Relaxed surfaces of LiAl5Te2Sb4 (Cm)

Miller indices refer to the conventional cell with roughly a = 19.0 Å, b = 4.4 Å, c = 8.7 Å, beta = 103.3°. A slab's termination, or an adsorbate's site, needn't be the most stable one. Unless it was free, the lattice is the bulk crystal's, which may come from another functional.

A (100) slab (20 Al, 4 Li, 16 Sb and 8 Te atoms), relaxed in r2SCAN+rVV10 with the first 28 atoms held:
48
Lattice="8.6866 0 0 4.3433 8.6897 0 0 0 32.6721" pbc="T T F"
Sb 6.515 4.389 11.734
Sb 10.858 4.389 11.734
Sb 6.515 8.625 11.684
Sb 10.858 8.625 11.684
Al 4.343 8.676 13.242
Al 8.687 8.676 13.242
Al 4.343 4.317 13.254
Al 8.687 4.317 13.254
Te 4.343 2.159 14.733
Te 8.687 2.159 14.733
Sb 4.343 6.486 14.852
Sb 8.687 6.486 14.852
Li 2.172 2.215 16.247
Li 6.515 2.215 16.247
Al 6.515 6.644 16.425
Al 10.858 6.644 16.425
Sb 2.172 0.116 17.877
Sb 6.515 0.116 17.877
Te 6.515 4.374 17.932
Te 10.858 4.374 17.932
Al 4.343 8.658 19.356
Al 8.687 8.658 19.356
Al 4.343 4.387 19.563
Al 8.687 4.387 19.563
Sb 4.343 2.128 20.969
Sb 8.687 2.128 20.969
Sb 4.343 6.582 21.019
Sb 8.687 6.582 21.019
Al 3.453 4.424 8.351
Al 9.575 4.424 8.354
Sb 4.393 6.788 8.448
Sb 8.637 6.79 8.449
Te 4.373 1.995 8.667
Te 8.656 1.994 8.667
Al 6.515 6.48 10.039
Al 10.859 6.568 9.997
Al 2.171 2.144 10.268
Al 6.515 2.181 10.298
Al 2.191 2.119 22.524
Al 6.496 2.118 22.524
Al 6.533 6.594 22.56
Al 10.84 6.594 22.56
Te 2.175 4.344 24.062
Te 6.509 4.344 24.061
Sb 2.855 0.024 24.208
Sb 5.832 0.024 24.209
Li 4.342 2.886 24.831
Li 8.685 5.779 24.815

A (010) slab (25 Al, 5 Li, 20 Sb and 10 Te atoms), relaxed in r2SCAN+rVV10:
60
Lattice="8.6897 0 0 4.3049 18.5706 0 0 0 22.9666" pbc="T T F"
Te 6.52 7.475 6.71
Sb 2.173 1.831 6.768
Sb 2.187 7.904 6.928
Sb 6.539 13.98 6.93
Sb 10.801 14.016 6.86
Te 6.494 1.57 7.15
Li 0.125 0.152 7.354
Al 4.294 6.45 7.632
Al 4.158 0.526 7.651
Al 8.751 6.478 7.675
Al 8.704 12.688 7.748
Al 4.3 12.858 7.693
Li 6.449 8.985 9.089
Al 2.209 2.807 9.195
Al 6.477 15.345 9.237
Al 10.835 15.349 9.199
Al 6.487 3.042 9.279
Al 10.768 9.243 9.276
Sb 8.551 10.638 9.327
Te 4.308 16.842 9.257
Sb 8.656 16.967 9.274
Sb 4.295 4.523 9.369
Sb 8.744 4.468 9.351
Te 4.328 10.759 9.356
Sb 2.094 1.452 11.483
Te 6.497 1.484 11.483
Al 4.386 6.112 11.483
Al 8.723 6.087 11.483
Te 6.55 7.626 11.483
Sb 2.215 7.713 11.483
Al 8.663 12.202 11.483
Al 4.28 12.426 11.483
Sb 6.528 13.853 11.483
Sb 10.758 13.894 11.483
Li 4.289 18.34 11.483
Al 8.54 18.511 11.483
Sb 4.295 4.523 13.598
Sb 8.744 4.468 13.615
Sb 8.551 10.638 13.639
Te 4.328 10.759 13.61
Al 6.487 3.042 13.687
Al 10.768 9.243 13.69
Al 6.477 15.345 13.73
Te 4.308 16.842 13.71
Sb 8.656 16.967 13.693
Al 2.209 2.807 13.772
Al 10.835 15.349 13.767
Li 6.449 8.985 13.877
Al 8.704 12.688 15.219
Al 4.158 0.526 15.316
Al 4.294 6.45 15.334
Al 8.751 6.478 15.291
Al 4.3 12.858 15.274
Li 0.125 0.152 15.612
Te 6.494 1.57 15.817
Sb 2.187 7.904 16.039
Sb 6.539 13.98 16.036
Sb 10.801 14.016 16.106
Sb 2.173 1.831 16.199
Te 6.52 7.475 16.257

A (001) slab (10 Al, 2 Li, 8 Sb and 4 Te atoms), relaxed in r2SCAN+rVV10 with the first 12 atoms held:
24
Lattice="4.3433 0 0 2.1716 9.5406 0 0 0 30.2552" pbc="T T F"
Te 2.172 9.495 11.465
Al 4.343 7.905 11.827
Te 2.172 3.577 12.886
Li 4.343 2.091 13.18
Sb 4.343 7.056 14.349
Al 2.172 5.527 14.658
Sb 4.343 0.986 15.597
Al 4.343 9.122 16.08
Sb 2.172 4.464 17.16
Al 4.343 2.896 17.367
Sb 4.343 7.98 18.484
Al 2.172 6.517 18.903
Sb 2.172 8.691 6.94
Al 4.343 7.656 8.006
Sb 2.172 2.536 8.533
Al 4.343 1.014 8.885
Sb 4.343 5.958 10.042
Al 2.172 4.421 10.366
Te 4.343 1.97 19.932
Al 2.172 0.355 20.31
Te 2.172 5.595 21.436
Li 4.343 4.078 21.638
Al 2.172 8.018 22.362
Sb 4.343 9.386 22.936

A (512) slab (25 Al, 5 Li, 20 Sb and 10 Te atoms), relaxed in r2SCAN+rVV10 with the first 12 atoms held:
60
Lattice="12.2869 0 0 6.126 13.0918 0 0 0 23.1536" pbc="T T F"
Te 10.76 6.516 11.547
Li 12.256 8.7 11.497
Sb 16.811 10.975 11.52
Al 6.163 13.033 11.547
Sb 10.797 2.162 11.602
Sb 4.577 2.252 11.583
Al 6.163 4.377 11.601
Al 12.297 4.375 11.586
Sb 4.629 6.591 11.64
Al 6.053 8.868 11.581
Te 10.728 10.972 11.602
Al 6.128 0.126 11.656
Te 17.008 10.684 6.616
Sb 4.396 2.19 6.982
Sb 4.443 6.512 6.989
Sb 10.548 6.617 6.972
Te 10.522 2.324 7.142
Sb 10.667 10.889 7.143
Li 18.168 13.031 7.198
Al 5.784 8.684 7.668
Al 5.633 0.067 7.834
Al 5.675 4.344 7.771
Al 11.805 4.492 7.815
Al 11.917 8.68 7.872
Li 15.662 10.897 8.974
Sb 1.438 0.037 9.302
Al 3.064 2.102 9.34
Al 3.168 6.542 9.342
Al 9.277 6.559 9.347
Al 9.252 2.262 9.44
Sb 7.699 4.397 9.44
Sb 13.88 4.364 9.425
Te 13.982 8.762 9.376
Al 9.161 11.056 9.355
Te 7.732 -0.001 9.456
Sb 7.741 8.766 9.495
Sb 1.552 0.079 13.742
Te 7.7 4.393 13.74
Te 7.737 8.779 13.748
Sb 13.831 8.812 13.666
Sb 7.737 0.025 13.767
Al 3.075 2.247 13.814
Al 9.249 2.262 13.802
Sb 13.853 4.459 13.801
Al 15.354 6.693 13.82
Al 15.439 10.904 13.819
Al 9.242 11.038 13.903
Li 9.426 6.499 13.992
Al 11.813 0.149 15.411
Al 5.65 9.015 15.357
Al 11.771 12.982 15.379
Al 11.83 4.527 15.536
Al 11.975 8.622 15.474
Li 5.928 4.356 15.736
Te 4.587 6.759 16.005
Te 4.424 2.077 16.077
Sb 10.512 2.302 16.155
Sb 10.571 10.814 16.179
Sb 16.678 11.089 16.245
Sb 10.712 6.619 16.496
